Relaxed structures from a DFT study of In on Se's site in free-standing monolayer InSe

They can include metastable forms and reference structures, such as a clean host or a free molecule. Learned potentials proposed many of the starting structures, and made any amorphous part.

A slab (In73Se71, charge +1), relaxed in r2SCAN+rVV10:
144
Lattice="24.0428 0 0 -12.0214 20.8217 0 0 0 21" pbc="T T F"
Se 19.969 2.253 7.737
Se 9.93 19.636 7.733
Se 8.045 2.316 7.828
Se 12.03 2.304 7.815
Se 16.006 2.293 7.809
Se -1.972 5.792 7.839
Se 6.063 5.814 7.827
Se 10.062 5.802 7.823
Se 14.059 5.792 7.835
Se 4.024 9.278 7.829
Se 8.052 9.283 7.823
Se 12.06 9.276 7.842
Se 6.006 12.735 7.815
Se 10.042 12.748 7.835
Se -0.039 16.172 7.849
Se 3.961 16.165 7.825
Se 7.984 16.183 7.808
Se 1.955 19.639 7.825
Se 5.945 19.627 7.812
Se -9.994 19.687 7.836
Se 0.104 2.373 7.914
Se 4.032 2.364 7.901
Se 2.059 5.779 7.903
Se 18.06 5.779 7.862
Se -4 9.227 7.899
Se 0.005 9.23 7.873
Se 16.054 9.261 7.872
Se -6.019 12.72 7.899
Se -2.023 12.703 7.867
Se 1.98 12.7 7.855
Se 14.044 12.743 7.872
Se -8.033 16.214 7.898
Se -4.035 16.188 7.866
Se 12.031 16.22 7.861
Se -6.028 19.681 7.871
Se -2.036 19.656 7.854
In 21.98 3.428 8.947
In 11.954 20.789 8.941
In 4.016 0.041 9.141
In 8.008 0.018 9.136
In 11.995 -0.002 9.111
In 18.007 3.442 9.074
In 6.085 3.513 9.112
In 10.05 3.487 9.094
In 14.019 3.472 9.094
In 0.04 6.928 9.144
In 16.048 6.943 9.132
In 4.081 6.983 9.113
In 8.071 6.973 9.101
In 12.058 6.959 9.11
In 2.016 10.395 9.137
In 6.04 10.429 9.095
In 10.053 10.433 9.11
In 14.05 10.425 9.142
In -0.018 13.864 9.134
In 3.992 13.858 9.111
In 8.012 13.873 9.093
In 12.033 13.896 9.131
In -2.027 17.343 9.134
In 1.967 17.33 9.112
In 5.966 17.312 9.089
In 9.98 17.343 9.072
In 3.951 20.802 9.09
In 7.949 20.783 9.061
In -3.978 6.911 9.153
In -5.997 10.405 9.171
In -1.993 10.4 9.153
In -8.013 13.895 9.171
In -4.009 13.88 9.155
In -10.029 17.392 9.151
In -6.015 17.365 9.151
In 2.1 3.525 9.275
In 21.729 3.2 11.709
In 11.627 20.682 11.702
In 7.994 0.023 11.925
In 3.991 0.093 11.921
In 17.935 3.437 11.863
In 6.204 3.544 11.89
In 10.089 3.494 11.879
In 14.011 3.474 11.878
In -3.933 6.825 11.946
In 0.071 6.879 11.924
In 16.061 6.942 11.919
In 8.105 6.993 11.886
In 12.074 6.966 11.896
In 4.166 7.069 11.891
In -1.991 10.381 11.935
In 2.013 10.381 11.926
In 10.066 10.443 11.895
In 14.059 10.43 11.929
In 6.066 10.459 11.879
In 3.983 13.846 11.897
In -4.013 13.878 11.94
In -0.025 13.857 11.92
In 8.01 13.865 11.877
In 12.039 13.908 11.917
In -2.037 17.341 11.919
In 1.954 17.323 11.897
In 5.941 17.287 11.873
In 9.939 17.281 11.861
In -6.03 17.377 11.934
In -10.082 17.475 11.944
In 7.856 20.73 11.858
In -0.041 20.818 11.897
In 3.917 20.793 11.874
In -5.981 10.382 11.959
In -8.025 13.922 11.958
In 2.4 3.698 12.109
In 0.181 2.404 13.043
Se -1.867 5.462 13.108
Se -10.23 19.949 13.105
Se 19.867 2.2 13.196
Se 8.129 2.335 13.199
Se 12.045 2.308 13.179
Se 15.977 2.278 13.167
Se 18.059 5.722 13.18
Se 6.114 5.843 13.182
Se 10.079 5.802 13.167
Se 14.058 5.776 13.175
Se -3.963 9.156 13.206
Se 0.004 9.193 13.198
Se 16.046 9.241 13.217
Se 4.082 9.341 13.2
Se 8.061 9.297 13.167
Se 12.051 9.271 13.186
Se -6.017 12.721 13.214
Se -2.018 12.694 13.211
Se 1.983 12.697 13.187
Se 6.017 12.746 13.178
Se 14.022 12.746 13.216
Se 10.027 12.756 13.175
Se -4.041 16.198 13.211
Se -0.038 16.173 13.191
Se 3.953 16.156 13.173
Se 7.957 16.165 13.166
Se 11.981 16.249 13.178
Se -8.078 16.283 13.204
Se 1.944 19.637 13.174
Se 5.894 19.597 13.156
Se 9.834 19.572 13.195
Se -6.062 19.699 13.197
Se -2.037 19.66 13.187
Se 4.298 2.354 13.266
Se 2.183 6.012 13.267

A slab (In73Se71, charge +1, net moment 2 μB), relaxed in r2SCAN+rVV10:
144
Lattice="24.0428 0 0 -12.0214 20.8217 0 0 0 21" pbc="T T F"
Se 4.08 2.271 7.746
Se 19.961 2.271 7.748
Se -2.007 5.867 7.747
Se 2.003 5.867 7.746
Se -9.948 19.62 7.748
Se 9.944 19.621 7.748
Se 8.045 2.302 7.794
Se 12.02 2.305 7.806
Se 15.994 2.302 7.797
Se 6.002 5.778 7.841
Se 10.019 5.781 7.798
Se 14.021 5.782 7.799
Se 18.037 5.778 7.843
Se -4.016 9.287 7.795
Se 4.013 9.286 7.793
Se 8.013 9.255 7.797
Se 12.02 9.253 7.798
Se 16.027 9.255 7.799
Se -6.006 12.727 7.806
Se -2.001 12.729 7.814
Se 1.998 12.729 7.814
Se 6.003 12.727 7.805
Se 10.015 12.722 7.798
Se 14.025 12.722 7.799
Se -7.991 16.17 7.795
Se -4.002 16.194 7.815
Se -0.002 16.194 7.816
Se 3.998 16.194 7.815
Se 7.987 16.17 7.795
Se 12.02 16.201 7.843
Se -2.002 19.658 7.815
Se 1.999 19.657 7.815
Se -0.002 9.249 7.862
Se -6.016 19.665 7.862
Se 6.012 19.666 7.863
Se -0.001 2.313 8.701
In 3.998 0.003 9.116
In 8.036 0.001 9.099
In 16.003 0.001 9.101
In 20.041 0.003 9.117
In 6.065 3.447 9.083
In 17.975 3.447 9.083
In 10.032 3.475 9.083
In 14.007 3.475 9.084
In 2.334 3.661 9.088
In 21.708 3.66 9.092
In -0.002 6.931 9.115
In 8.03 6.95 9.08
In 12.02 6.943 9.076
In 16.009 6.95 9.082
In -4.018 6.999 9.082
In 4.014 6.999 9.082
In -2.019 10.429 9.1
In 2.016 10.429 9.099
In 6.022 10.421 9.082
In 10.019 10.408 9.076
In 14.02 10.408 9.077
In 18.017 10.421 9.083
In -4.006 13.881 9.092
In -0.002 13.885 9.096
In 4.003 13.881 9.092
In 8.01 13.862 9.083
In 12.02 13.859 9.082
In 16.03 13.863 9.083
In -9.973 17.313 9.084
In -6.003 17.328 9.1
In -2.001 17.347 9.097
In 1.997 17.347 9.097
In 5.999 17.328 9.101
In 9.969 17.314 9.082
In 12.02 20.438 9.094
In -0.002 20.818 9.093
In 0 2.314 11.543
In 3.988 0.009 11.911
In 8.037 0.001 11.883
In 16.003 0.001 11.885
In 20.052 0.009 11.913
In 6.092 3.455 11.877
In 10.039 3.476 11.868
In 14.001 3.476 11.869
In 17.948 3.455 11.877
In 2.419 3.71 11.897
In 21.623 3.709 11.9
In -0.002 6.919 11.91
In 12.02 6.944 11.863
In -4.039 7.018 11.876
In 4.035 7.018 11.877
In 8.039 6.954 11.863
In 16.002 6.954 11.865
In -2.019 10.429 11.883
In 2.016 10.429 11.882
In 6.027 10.426 11.867
In 10.021 10.407 11.863
In 14.019 10.407 11.863
In 18.013 10.426 11.869
In -4.005 13.882 11.88
In -0.001 13.886 11.881
In 4.002 13.882 11.879
In 8.008 13.857 11.869
In 12.02 13.851 11.865
In 16.032 13.857 11.868
In -9.967 17.285 11.878
In -6.003 17.328 11.883
In -2 17.347 11.882
In 1.997 17.347 11.882
In 6 17.328 11.884
In 9.963 17.287 11.876
In 12.02 20.344 11.902
In -0.001 20.817 11.88
Se 6.018 5.788 13.115
Se 10.023 5.786 13.147
Se 14.016 5.786 13.149
Se 18.022 5.788 13.117
Se -0.001 9.257 13.131
Se 8.019 9.257 13.147
Se 12.019 9.253 13.142
Se 16.02 9.258 13.148
Se 10.015 12.715 13.148
Se 14.024 12.715 13.148
Se 12.019 16.183 13.117
Se -6.008 19.662 13.132
Se 6.006 19.661 13.133
Se 8.065 2.308 13.174
Se 12.02 2.31 13.155
Se 15.976 2.308 13.176
Se -4.031 9.3 13.175
Se 4.028 9.3 13.173
Se -6.01 12.724 13.155
Se -2.003 12.732 13.163
Se 2 12.732 13.162
Se 6.007 12.724 13.154
Se -7.986 16.151 13.175
Se -4 16.191 13.163
Se -0.002 16.193 13.162
Se 3.997 16.191 13.163
Se 7.984 16.151 13.175
Se -1.999 19.657 13.163
Se 1.995 19.657 13.164
Se 4.125 2.297 13.253
Se 19.914 2.297 13.254
Se -2.052 5.895 13.253
Se 2.049 5.895 13.252
Se -9.946 19.567 13.254
Se 9.943 19.567 13.254

A slab (In73Se71, charge +2, net moment 1 μB), relaxed in HSE06:
144
Lattice="24.2335 0 0 -12.1167 20.9868 0 0 0 21" pbc="T T F"
Se 4.177 2.287 7.722
Se 2.049 5.971 7.725
Se 8.145 2.321 7.828
Se 10.119 5.834 7.848
Se -2.024 5.917 7.826
Se 8.093 9.343 7.848
Se 4.062 9.39 7.829
Se -10.019 19.767 7.811
Se 10.02 19.777 7.845
Se 12.136 2.325 7.861
Se 16.14 2.323 7.874
Se 20.126 2.289 7.856
Se 6.079 5.841 7.857
Se 14.145 5.831 7.868
Se 18.178 5.83 7.898
Se -4.045 9.348 7.874
Se 0.001 9.343 7.89
Se 12.128 9.333 7.863
Se 16.16 9.332 7.874
Se -6.053 12.826 7.878
Se -2.019 12.831 7.874
Se 2.018 12.841 7.867
Se 6.061 12.844 7.86
Se 10.103 12.83 7.865
Se 14.143 12.825 7.872
Se -8.061 16.303 7.869
Se -4.032 16.319 7.872
Se 0.001 16.323 7.874
Se 4.034 16.326 7.878
Se 8.059 16.31 7.87
Se 12.118 16.323 7.894
Se -6.043 19.813 7.885
Se -2.006 19.811 7.866
Se 2.02 19.815 7.878
Se 6.054 19.818 7.916
Se 0.076 2.365 8.494
In 21.991 3.642 9.019
In 2.461 3.751 9
In 12.13 20.697 9.014
In 4.077 0.017 9.105
In 8.114 0.004 9.118
In 12.119 -0.001 9.13
In 6.159 3.494 9.075
In 10.135 3.51 9.112
In 14.123 3.508 9.129
In 18.105 3.507 9.142
In 0.037 7.019 9.112
In 8.117 7.017 9.101
In 12.125 7.006 9.119
In 16.136 7.012 9.135
In -4.072 7.051 9.141
In 4.087 7.084 9.077
In -2.028 10.517 9.136
In 2.042 10.522 9.121
In 6.089 10.519 9.112
In 10.111 10.494 9.118
In 14.137 10.493 9.13
In 18.162 10.506 9.139
In -4.035 13.993 9.136
In 0 13.998 9.133
In 4.039 13.993 9.13
In 8.08 13.972 9.127
In 12.122 13.964 9.132
In 16.162 13.972 9.137
In -10.063 17.43 9.134
In 10.068 17.42 9.137
In -6.042 17.469 9.132
In -2.014 17.485 9.132
In 2.012 17.484 9.138
In 6.042 17.463 9.147
In 4.01 20.985 9.148
In 8.047 20.965 9.177
In 0.02 2.34 11.265
In 2.452 3.757 11.827
In 4.034 0.025 11.909
In 8.093 0.007 11.917
In 6.152 3.502 11.886
In 10.121 3.51 11.913
In 14.1 3.508 11.93
In 21.719 3.69 11.891
In 0.021 6.984 11.917
In 8.114 7.017 11.9
In 12.118 7.005 11.922
In 16.127 7.015 11.936
In 4.091 7.079 11.888
In -2.026 10.509 11.933
In 2.033 10.506 11.92
In 6.082 10.509 11.913
In 10.107 10.49 11.92
In 14.133 10.492 11.932
In 18.16 10.505 11.94
In -4.038 13.993 11.938
In -0.006 13.992 11.933
In 4.03 13.982 11.931
In 8.069 13.954 11.928
In 12.119 13.957 11.933
In 16.157 13.974 11.938
In 10.041 17.377 11.946
In 14.162 17.431 11.944
In -6.05 17.478 11.929
In -2.023 17.485 11.932
In 2.001 17.479 11.938
In 6.028 17.455 11.945
In 12.028 20.464 11.88
In -0.013 20.984 11.931
In 3.995 20.977 11.946
In 18.051 3.506 11.951
In 20.155 7.049 11.951
In 8.034 20.959 11.975
Se 6.07 5.837 13.121
Se -6.08 19.837 13.148
Se 4.125 2.343 13.204
Se 8.113 2.334 13.182
Se 12.107 2.329 13.19
Se 16.097 2.32 13.218
Se -2.021 5.847 13.227
Se 10.102 5.834 13.174
Se 14.128 5.832 13.191
Se 18.162 5.834 13.19
Se 2.075 5.909 13.211
Se -4.042 9.346 13.209
Se 0.003 9.306 13.153
Se 8.085 9.33 13.174
Se 12.118 9.328 13.185
Se 16.152 9.332 13.199
Se 4.06 9.361 13.184
Se -6.056 12.828 13.199
Se -2.02 12.824 13.196
Se 2.011 12.819 13.188
Se 6.051 12.819 13.19
Se 10.096 12.817 13.188
Se 14.138 12.821 13.197
Se -8.065 16.313 13.204
Se -4.043 16.326 13.194
Se -0.013 16.317 13.195
Se 4.017 16.308 13.2
Se 8.038 16.277 13.216
Se 12.114 16.31 13.183
Se -10.089 19.814 13.218
Se -2.032 19.818 13.187
Se 1.995 19.81 13.2
Se 6.024 19.801 13.198
Se 20.072 2.302 13.278
Se 10.009 19.725 13.275

A slab (In73Se71, charge +1, net moment 2 μB), relaxed in HSE06:
144
Lattice="24.2335 0 0 -12.1167 20.9868 0 0 0 21" pbc="T T F"
Se 4.113 2.294 7.765
Se 8.109 2.323 7.807
Se 12.118 2.325 7.811
Se 16.126 2.323 7.807
Se 20.122 2.294 7.765
Se 6.055 5.828 7.845
Se 10.101 5.83 7.805
Se 14.134 5.83 7.805
Se 18.18 5.828 7.845
Se -2.022 5.913 7.767
Se 2.024 5.913 7.766
Se 8.079 9.331 7.806
Se 12.118 9.328 7.803
Se 16.156 9.331 7.806
Se -4.045 9.359 7.808
Se 4.047 9.359 7.808
Se -6.051 12.829 7.811
Se -2.015 12.831 7.823
Se 2.017 12.831 7.823
Se 6.053 12.83 7.811
Se 10.096 12.824 7.806
Se 14.139 12.824 7.805
Se -8.054 16.302 7.806
Se -4.032 16.324 7.823
Se 0.001 16.324 7.823
Se 4.033 16.324 7.823
Se 8.055 16.302 7.807
Se 12.117 16.328 7.844
Se -10.026 19.777 7.765
Se -2.016 19.816 7.822
Se 2.017 19.816 7.823
Se 10.028 19.777 7.765
Se 0.001 9.324 7.869
Se -6.061 19.824 7.868
Se 6.062 19.823 7.868
Se 0.001 2.332 8.718
In 4.038 0.002 9.107
In 8.101 0.003 9.086
In 12.117 -0.001 9.077
In 16.134 0.003 9.087
In 20.197 0.002 9.107
In 6.115 3.484 9.072
In 10.116 3.505 9.068
In 14.119 3.505 9.068
In 18.12 3.484 9.072
In 2.345 3.686 9.086
In 21.891 3.685 9.087
In 0.001 6.994 9.109
In 8.097 7.007 9.066
In 12.117 7.001 9.061
In 16.138 7.007 9.067
In -4.054 7.052 9.074
In 4.055 7.052 9.073
In -2.032 10.513 9.088
In 2.033 10.513 9.088
In 6.073 10.506 9.069
In 10.102 10.492 9.061
In 14.133 10.492 9.061
In 18.162 10.506 9.068
In -4.037 13.993 9.078
In 0.001 13.997 9.082
In 4.038 13.993 9.078
In 8.075 13.973 9.069
In 12.118 13.97 9.067
In 16.16 13.973 9.068
In -10.056 17.448 9.072
In 10.058 17.448 9.073
In -6.048 17.469 9.086
In -2.014 17.487 9.082
In 2.015 17.487 9.082
In 6.049 17.469 9.087
In 12.117 20.612 9.086
In 0.002 2.331 11.554
In 4.027 0.007 11.917
In 8.101 0.002 11.884
In 12.117 -0.001 11.878
In 16.133 0.003 11.884
In 20.208 0.007 11.917
In 6.144 3.492 11.88
In 10.123 3.506 11.867
In 14.112 3.506 11.867
In 18.091 3.492 11.88
In 2.436 3.74 11.912
In 21.799 3.739 11.912
In 0.001 6.983 11.918
In 8.105 7.011 11.864
In 12.117 7.002 11.861
In 16.13 7.011 11.864
In -4.075 7.073 11.881
In 4.076 7.074 11.881
In -2.032 10.513 11.885
In 2.033 10.513 11.885
In 6.079 10.512 11.868
In 10.103 10.491 11.861
In 14.132 10.491 11.861
In 18.157 10.512 11.868
In -4.036 13.993 11.879
In 0.001 13.998 11.881
In 4.038 13.993 11.879
In 8.073 13.966 11.868
In 12.117 13.962 11.864
In 16.162 13.966 11.867
In -10.048 17.419 11.88
In 10.049 17.419 11.88
In -6.048 17.469 11.884
In -2.014 17.487 11.881
In 2.015 17.487 11.881
In 6.049 17.468 11.885
In 12.117 20.505 11.912
Se 12.117 2.331 13.133
Se 6.074 5.839 13.104
Se 10.107 5.834 13.124
Se 14.128 5.834 13.125
Se 18.161 5.838 13.104
Se 0.001 9.336 13.118
Se 8.086 9.333 13.125
Se 12.117 9.328 13.12
Se 16.149 9.334 13.125
Se -6.056 12.827 13.134
Se -2.017 12.836 13.141
Se 2.018 12.836 13.141
Se 6.057 12.827 13.134
Se 10.097 12.816 13.125
Se 14.138 12.816 13.124
Se -4.029 16.321 13.14
Se 0 16.324 13.14
Se 4.03 16.321 13.141
Se 12.117 16.307 13.104
Se -6.052 19.818 13.117
Se -2.012 19.815 13.14
Se 2.013 19.816 13.14
Se 6.053 19.818 13.117
Se 4.167 2.32 13.234
Se 8.132 2.329 13.15
Se 16.103 2.329 13.151
Se 20.068 2.319 13.234
Se -2.071 5.947 13.235
Se 2.073 5.949 13.235
Se -4.062 9.376 13.152
Se 4.064 9.377 13.152
Se -8.047 16.279 13.151
Se 8.049 16.279 13.152
Se -10.022 19.717 13.234
Se 10.022 19.716 13.235

A slab (In73Se71, charge +1), relaxed in HSE06:
144
Lattice="24.2335 0 0 -12.1167 20.9868 0 0 0 21" pbc="T T F"
Se 4.183 2.303 7.67
Se 2.067 5.969 7.668
Se 8.168 2.315 7.78
Se 12.148 2.321 7.826
Se 6.089 5.847 7.819
Se 10.133 5.839 7.806
Se 14.159 5.832 7.84
Se -2.013 5.878 7.824
Se 12.139 9.341 7.833
Se 4.07 9.414 7.781
Se 8.103 9.355 7.807
Se 2.011 12.838 7.841
Se 10.11 12.845 7.842
Se 6.065 12.859 7.827
Se -10.055 19.807 7.835
Se -2.013 19.807 7.841
Se 16.15 2.316 7.855
Se 20.15 2.281 7.865
Se 18.194 5.818 7.896
Se -4.043 9.33 7.864
Se 0 9.322 7.879
Se 16.168 9.331 7.856
Se -6.06 12.826 7.869
Se -2.026 12.823 7.854
Se 14.144 12.836 7.858
Se -8.08 16.321 7.866
Se -4.045 16.319 7.854
Se -0.008 16.318 7.852
Se 4.029 16.326 7.858
Se 8.063 16.328 7.859
Se 12.116 16.347 7.901
Se -6.064 19.824 7.881
Se 2.017 19.81 7.857
Se 6.058 19.821 7.923
Se 10.033 19.811 7.876
Se 0.123 2.411 8.733
In 6.164 3.479 9.018
In 4.075 7.096 9.018
In 8.103 0.01 9.09
In 12.112 -0.002 9.099
In 4.054 0.072 9.092
In 10.143 3.512 9.069
In 14.133 3.505 9.097
In 18.129 3.486 9.13
In 21.999 3.629 9.116
In 2.62 3.845 9.125
In -4.034 7.024 9.135
In 0.066 6.972 9.086
In 8.121 7.021 9.053
In 12.134 7.008 9.082
In 16.153 7.006 9.114
In -6.06 10.499 9.124
In -2.023 10.501 9.116
In 2.04 10.51 9.089
In 6.093 10.527 9.07
In 10.116 10.503 9.083
In 14.146 10.5 9.106
In -8.075 13.989 9.125
In -4.037 13.992 9.117
In -0.007 13.99 9.108
In 4.035 13.988 9.1
In 8.082 13.986 9.1
In 12.124 13.985 9.117
In -10.071 17.48 9.141
In -6.054 17.482 9.118
In -2.024 17.483 9.108
In 2.004 17.48 9.114
In 6.038 17.463 9.135
In 10.065 17.456 9.137
In 12.122 20.753 9.117
In 4.006 20.983 9.133
In 8.052 20.976 9.201
In 0.071 2.369 11.543
In 6.163 3.5 11.826
In 8.125 7.023 11.848
In 4.093 7.083 11.827
In 8.08 0.019 11.889
In 4.007 0.067 11.904
In 10.128 3.513 11.867
In 14.096 3.507 11.895
In 18.041 3.485 11.936
In 21.719 3.541 11.95
In 2.424 3.727 11.918
In 0.043 6.933 11.899
In -4.029 6.999 11.942
In 12.129 7.009 11.882
In 16.144 7.01 11.912
In -6.057 10.492 11.923
In -2.021 10.49 11.91
In 2.038 10.485 11.888
In 6.086 10.512 11.868
In 10.115 10.497 11.883
In 14.145 10.498 11.906
In -8.078 13.992 11.925
In -4.038 13.991 11.917
In -0.012 13.981 11.906
In 4.022 13.968 11.901
In 8.065 13.952 11.897
In 12.123 13.974 11.915
In 6.011 17.437 11.931
In 10.02 17.377 11.942
In -10.088 17.492 11.948
In -6.061 17.489 11.912
In -2.034 17.483 11.906
In 1.988 17.47 11.913
In -0.028 20.984 11.9
In 3.971 20.972 11.929
In 11.914 20.523 11.952
In 7.999 20.942 12.005
Se 8.139 2.345 13.142
Se 6.088 5.846 13.051
Se 10.113 5.84 13.127
Se 0.007 9.286 13.114
Se 8.094 9.336 13.128
Se 12.124 9.332 13.148
Se 4.081 9.372 13.142
Se -6.089 19.846 13.117
Se 12.105 2.33 13.153
Se 16.065 2.314 13.198
Se 4.223 2.355 13.218
Se -1.998 5.787 13.215
Se 14.131 5.833 13.155
Se 18.167 5.823 13.164
Se 2.13 5.973 13.215
Se -4.033 9.322 13.185
Se 16.156 9.33 13.174
Se -6.057 12.825 13.174
Se -2.023 12.813 13.171
Se 2.004 12.805 13.155
Se 6.05 12.816 13.155
Se 10.097 12.819 13.157
Se 14.139 12.824 13.176
Se -8.076 16.329 13.188
Se -4.05 16.324 13.171
Se -0.026 16.308 13.167
Se 3.994 16.289 13.176
Se 8.016 16.254 13.202
Se 12.107 16.318 13.171
Se -2.044 19.817 13.154
Se 1.968 19.799 13.175
Se 5.972 19.771 13.194
Se -10.12 19.857 13.224
Se 19.974 2.263 13.33
Se 9.928 19.666 13.332

A slab (In73Se71, charge +1), relaxed in HSE06:
144
Lattice="24.2335 0 0 -12.1167 20.9868 0 0 0 21" pbc="T T F"
Se 4.105 2.291 7.782
Se 8.104 2.322 7.814
Se 12.115 2.324 7.815
Se 16.124 2.322 7.807
Se 20.12 2.295 7.759
Se 10.097 5.827 7.811
Se 14.132 5.828 7.808
Se 18.178 5.828 7.844
Se -2.025 5.92 7.758
Se 2.018 5.906 7.782
Se 8.077 9.327 7.811
Se 12.115 9.325 7.806
Se 16.154 9.329 7.807
Se -4.046 9.36 7.809
Se 4.044 9.353 7.814
Se -6.051 12.828 7.813
Se -2.015 12.83 7.826
Se 2.017 12.829 7.827
Se 6.051 12.826 7.814
Se 10.095 12.821 7.808
Se 14.138 12.821 7.807
Se -8.052 16.298 7.809
Se -4.032 16.322 7.826
Se 0.001 16.322 7.826
Se 4.033 16.322 7.824
Se 8.054 16.299 7.807
Se 12.118 16.324 7.844
Se -10.021 19.769 7.758
Se -2.017 19.815 7.827
Se 2.017 19.815 7.824
Se 10.029 19.773 7.76
Se 6.051 5.824 7.852
Se 0 9.323 7.872
Se -6.061 19.822 7.872
Se 6.063 19.822 7.866
Se -0.01 2.325 8.715
In 8.1 0.001 9.092
In 16.135 0.001 9.086
In 20.2 0.002 9.101
In 6.111 3.482 9.083
In 10.113 3.502 9.073
In 14.118 3.503 9.07
In 18.12 3.483 9.07
In 2.327 3.674 9.096
In 21.884 3.694 9.081
In -0.008 6.995 9.113
In 4.053 7.047 9.082
In 8.094 7.004 9.073
In 12.115 6.998 9.064
In 16.136 7.005 9.068
In -4.055 7.052 9.072
In -2.033 10.512 9.09
In 2.032 10.511 9.093
In 6.071 10.503 9.073
In 10.1 10.489 9.064
In 14.132 10.489 9.063
In 18.16 10.505 9.07
In -4.037 13.991 9.08
In 0.001 13.996 9.085
In 4.038 13.992 9.081
In 8.074 13.971 9.07
In 12.117 13.968 9.068
In 16.16 13.97 9.07
In -10.055 17.445 9.072
In 10.057 17.447 9.07
In -6.048 17.466 9.09
In -2.014 17.486 9.085
In 2.016 17.486 9.084
In 6.05 17.469 9.086
In 12.122 20.6 9.083
In -8.082 20.978 9.113
In 0.001 20.984 9.081
In -0.022 2.32 11.545
In 4.028 0.002 11.923
In 8.103 0 11.89
In 16.136 0.002 11.883
In 20.214 0.01 11.911
In 6.143 3.491 11.889
In 10.123 3.504 11.872
In 14.113 3.505 11.869
In 18.094 3.491 11.877
In 2.423 3.73 11.929
In 21.802 3.75 11.907
In -0.003 6.983 11.923
In 8.103 7.009 11.871
In 12.117 7 11.865
In 16.129 7.01 11.865
In -4.076 7.073 11.881
In 4.076 7.071 11.889
In -2.032 10.513 11.888
In 2.033 10.513 11.89
In 6.077 10.51 11.872
In 10.102 10.489 11.865
In 14.13 10.489 11.864
In 18.155 10.511 11.869
In -4.036 13.991 11.881
In 0.001 13.997 11.884
In 4.038 13.993 11.882
In 8.073 13.966 11.869
In 12.117 13.959 11.865
In 16.162 13.963 11.869
In -10.048 17.416 11.88
In 10.052 17.42 11.878
In -6.047 17.466 11.887
In -2.012 17.485 11.884
In 2.016 17.486 11.883
In 6.051 17.47 11.884
In 12.13 20.504 11.909
In 0.002 20.984 11.882
Se 12.119 2.329 13.137
Se 16.107 2.329 13.15
Se 6.073 5.837 13.114
Se 10.106 5.832 13.129
Se 14.128 5.832 13.127
Se 18.161 5.837 13.103
Se 0 9.336 13.123
Se 8.086 9.332 13.129
Se 12.117 9.326 13.123
Se 16.148 9.332 13.127
Se -6.056 12.825 13.136
Se -2.017 12.835 13.144
Se 2.019 12.836 13.144
Se 6.058 12.827 13.137
Se 10.097 12.815 13.127
Se 14.137 12.815 13.126
Se -4.028 16.319 13.143
Se 0.002 16.323 13.143
Se 4.033 16.322 13.141
Se 12.117 16.305 13.103
Se -6.05 19.814 13.122
Se -2.009 19.814 13.144
Se 2.016 19.815 13.141
Se 6.059 19.82 13.114
Se 4.166 2.315 13.24
Se 8.132 2.327 13.157
Se 20.075 2.322 13.229
Se 2.069 5.947 13.24
Se -2.075 5.951 13.242
Se -4.063 9.375 13.152
Se 4.063 9.375 13.157
Se -8.047 16.276 13.152
Se 8.051 16.28 13.15
Se -10.018 19.71 13.242
Se 10.029 19.72 13.228
